Relaxed structures: Cmcm Sr2Ta2O7(010) on Fd-3m ZnAl2O4(110)

2 cells of Sr2Ta2O7(010) on 1 of ZnAl2O4(110), with [001] along [1-10]; the film is strained by +1.9% and +0.2% in the plane and −0.6% along its normal. The learned potential PET-MAD placed the film on the substrate, for up to three pairs of terminations. DFT then relaxed up to 6 Å on each side of the interface, with the rest of the substrate held and the rest of the film rigid, and the same atoms of each slab alone.

The interface (28 Al, 112 O, 16 Sr, 16 Ta and 14 Zn atoms), relaxed in r2SCAN+rVV10:
186
Lattice="5.7 0 0 0 8.0611 0 0 0 60.48" pbc="T T F"
O 2.866 4.608 7.026
O 2.851 1.198 7.51
Al 2.853 3.015 7.557
Zn 2.852 5.989 8.335
O 1.526 2.832 8.783
O 4.173 2.827 8.791
O 1.37 7.19 8.78
O 4.332 7.191 8.783
Al 1.566 0.882 8.851
Al 4.135 0.881 8.856
Zn 5.697 3.913 8.916
O 0.002 0.923 9.842
Al 0.001 7.003 9.984
O 2.848 1.16 10.132
Al 2.848 3.041 10.251
O 2.85 4.896 10.288
O 0 5.151 10.29
Zn 0 1.968 11.555
O 1.558 3.135 11.596
O 4.139 3.135 11.597
Al 1.438 5.068 11.563
Al 4.261 5.068 11.563
O 1.243 6.94 11.568
O 4.456 6.94 11.568
Zn 2.85 7.971 11.634
O 2.85 4.924 12.833
O 0 5.153 12.833
Al 2.85 3.023 12.995
Al 0 7.053 12.995
O 0 0.893 13.157
O 2.85 1.122 13.157
Al 1.425 1.008 14.42
Al 4.275 1.008 14.42
O 1.587 2.908 14.42
O 4.113 2.908 14.42
Zn 0 4.03 14.42
Zn 2.85 6.046 14.42
O 1.263 7.168 14.42
O 4.437 7.168 14.42
O 0 0.893 15.683
O 2.85 1.122 15.683
Al 2.85 3.023 15.845
Al 0 7.053 15.845
O 2.85 4.924 16.007
O 0 5.153 16.007
Zn 2.85 0 17.27
Zn 0 2.015 17.27
O 1.587 3.137 17.27
O 4.113 3.137 17.27
Al 1.425 5.038 17.27
Al 4.275 5.038 17.27
O 1.263 6.939 17.27
O 4.437 6.939 17.27
O 2.85 4.924 18.533
O 0 5.153 18.533
Al 2.85 3.023 18.695
Al 0 7.053 18.695
O 0 0.893 18.857
O 2.85 1.122 18.857
Al 1.425 1.008 20.12
Al 4.275 1.008 20.12
O 1.587 2.908 20.12
O 4.113 2.908 20.12
Zn 0 4.03 20.12
Zn 2.85 6.046 20.12
O 1.263 7.168 20.12
O 4.437 7.168 20.12
O 0 0.893 21.383
O 2.85 1.122 21.383
Al 2.85 3.023 21.545
Al 0 7.053 21.545
O 2.85 4.924 21.707
O 0 5.153 21.707
O 4.124 3.138 22.933
Zn 2.851 7.959 22.878
Zn 0 2.004 22.978
O 1.566 3.147 22.953
Al 1.427 5.046 22.983
Al 4.276 5.055 22.98
O 1.251 6.92 22.976
O 4.463 6.934 22.971
Al 2.837 3.048 24.311
O 2.856 4.911 24.252
O 0.006 5.12 24.284
O 2.794 1.154 24.377
Al 0.06 6.986 24.527
O 0.07 0.918 24.644
Al 4.173 0.897 25.549
O 4.163 2.73 25.625
Al 1.578 0.897 25.697
O 4.406 7.233 25.71
O 1.405 7.184 25.774
O 1.529 2.941 25.893
Zn 5.513 4.067 25.895
Zn 2.94 6.033 26.013
O 2.944 1.13 26.978
Al 2.954 3.025 27.034
O 3.782 4.63 27.125
O 2.391 2.987 28.794
O 2.421 6.714 28.914
O 5.257 2.68 28.975
O 5.275 6.963 29.022
Sr 3.698 0.699 29.216
Sr 3.972 4.918 29.455
Ta 0.999 2.813 30.06
Ta 1.039 6.848 30.073
O 1.276 0.828 30.375
O 0.88 4.814 30.395
O 2.571 2.922 31.679
O 2.544 6.758 31.725
O 5.48 2.745 31.793
O 5.472 6.924 31.824
Sr 1.125 0.801 32.976
Ta 3.959 2.823 32.965
Sr 1.1 4.839 32.972
Ta 3.962 6.853 32.976
O 3.899 0.811 33.141
O 4.026 4.834 33.15
O 2.545 2.82 34.451
O 5.393 2.827 34.453
O 2.545 6.851 34.451
O 5.393 6.858 34.453
O 1.118 0.809 35.734
O 1.118 4.84 35.734
Sr 3.97 0.809 35.912
Ta 1.12 2.823 35.935
Sr 3.97 4.839 35.912
Ta 1.12 6.853 35.935
O 2.587 2.841 37.145
O 5.355 2.805 37.147
O 5.355 6.835 37.147
O 2.587 6.871 37.145
O 3.97 0.809 38.512
O 3.97 4.84 38.512
Ta 3.969 2.826 38.781
Ta 3.969 6.856 38.781
O 2.609 2.811 40.048
O 5.33 2.838 40.048
O 2.609 6.842 40.048
O 5.33 6.868 40.048
Sr 1.121 0.81 40.181
Sr 1.121 4.84 40.181
Sr 3.97 2.824 42.224
Sr 3.97 6.855 42.224
O 2.481 0.823 42.362
O 5.461 0.794 42.358
O 5.461 4.825 42.358
O 2.481 4.853 42.362
Ta 1.119 0.807 43.627
Ta 1.119 4.837 43.627
O 1.12 2.824 43.896
O 1.12 6.854 43.896
O 2.504 0.792 45.263
O 5.438 0.822 45.264
O 2.504 4.822 45.263
O 5.438 4.853 45.264
Ta 3.97 0.809 46.474
Sr 1.12 2.823 46.496
Ta 3.97 4.839 46.474
Sr 1.12 6.854 46.496
O 3.97 2.824 46.675
O 3.97 6.855 46.675
O 2.545 0.805 47.957
O 5.393 0.812 47.959
O 2.545 4.835 47.957
O 5.393 4.843 47.959
O 1.118 2.824 49.24
O 1.118 6.855 49.24
Ta 1.123 0.804 49.435
Sr 3.976 2.822 49.443
Ta 1.123 4.835 49.435
Sr 3.976 6.852 49.443
O 2.573 0.809 50.659
O 5.366 0.806 50.656
O 2.573 4.84 50.659
O 5.366 4.837 50.656
O 3.973 2.823 52.041
O 3.973 6.853 52.041
Ta 3.975 0.805 52.374
Ta 3.975 4.836 52.374
Sr 1.127 2.823 53.01
Sr 1.127 6.853 53.01
O 2.524 0.805 53.48
O 5.427 0.804 53.479
O 2.524 4.835 53.48
O 5.427 4.835 53.479

The strained slab of Cmcm Sr2Ta2O7(010) alone (56 O, 16 Sr and 16 Ta atoms), relaxed in r2SCAN+rVV10:
88
Lattice="5.7 0 0 0 8.0611 0 0 0 38.4" pbc="T T F"
O 2.401 2.829 6.885
O 2.401 6.867 6.885
O 5.217 2.836 7.047
O 5.217 6.861 7.047
Sr 3.772 0.818 7.377
Sr 3.767 4.848 7.365
Ta 1.017 2.833 8.08
Ta 1.017 6.863 8.08
O 1.095 0.818 8.411
O 1.106 4.848 8.41
O 2.575 2.83 9.721
O 2.576 6.868 9.721
O 5.491 2.834 9.854
O 5.491 6.86 9.854
Sr 1.119 0.817 11.005
Ta 3.969 2.832 11.005
Sr 1.12 4.848 11.005
Ta 3.969 6.863 11.005
O 3.967 0.817 11.178
O 3.963 4.848 11.178
O 2.551 2.829 12.486
O 5.399 2.836 12.488
O 2.551 6.86 12.486
O 5.399 6.867 12.488
O 1.125 0.818 13.769
O 1.125 4.849 13.769
Sr 3.977 0.818 13.947
Sr 3.977 4.848 13.947
Ta 1.127 2.832 13.97
Ta 1.127 6.862 13.97
O 2.594 2.849 15.18
O 5.362 2.814 15.182
O 5.362 6.845 15.182
O 2.594 6.88 15.18
O 3.977 0.819 16.547
O 3.977 4.849 16.547
Ta 3.976 2.835 16.816
Ta 3.976 6.865 16.816
O 2.616 2.82 18.083
O 5.337 2.847 18.082
O 2.616 6.851 18.083
O 5.337 6.877 18.082
Sr 1.128 0.819 18.216
Sr 1.128 4.849 18.216
Sr 3.977 2.833 20.259
Sr 3.977 6.864 20.259
O 2.488 0.832 20.396
O 5.468 0.803 20.393
O 5.468 4.834 20.393
O 2.488 4.862 20.396
Ta 1.126 0.816 21.662
Ta 1.126 4.846 21.662
O 1.127 2.833 21.931
O 1.127 6.863 21.931
O 2.511 0.801 23.298
O 5.445 0.831 23.298
O 2.511 4.832 23.298
O 5.445 4.862 23.298
Ta 3.977 0.818 24.509
Sr 1.127 2.832 24.531
Ta 3.977 4.848 24.509
Sr 1.127 6.862 24.531
O 3.977 2.833 24.71
O 3.977 6.864 24.71
O 2.551 0.814 25.992
O 5.399 0.821 25.994
O 2.551 4.844 25.992
O 5.399 4.852 25.994
O 1.125 2.833 27.275
O 1.125 6.864 27.275
Ta 1.129 0.813 27.47
Sr 3.983 2.831 27.478
Ta 1.129 4.844 27.47
Sr 3.983 6.861 27.478
O 2.58 0.818 28.694
O 5.373 0.816 28.691
O 2.58 4.849 28.694
O 5.373 4.846 28.691
O 3.98 2.832 30.076
O 3.98 6.862 30.076
Ta 3.982 0.814 30.409
Ta 3.982 4.845 30.409
Sr 1.134 2.832 31.045
Sr 1.134 6.862 31.045
O 2.531 0.814 31.515
O 5.434 0.814 31.514
O 2.531 4.844 31.515
O 5.434 4.844 31.514
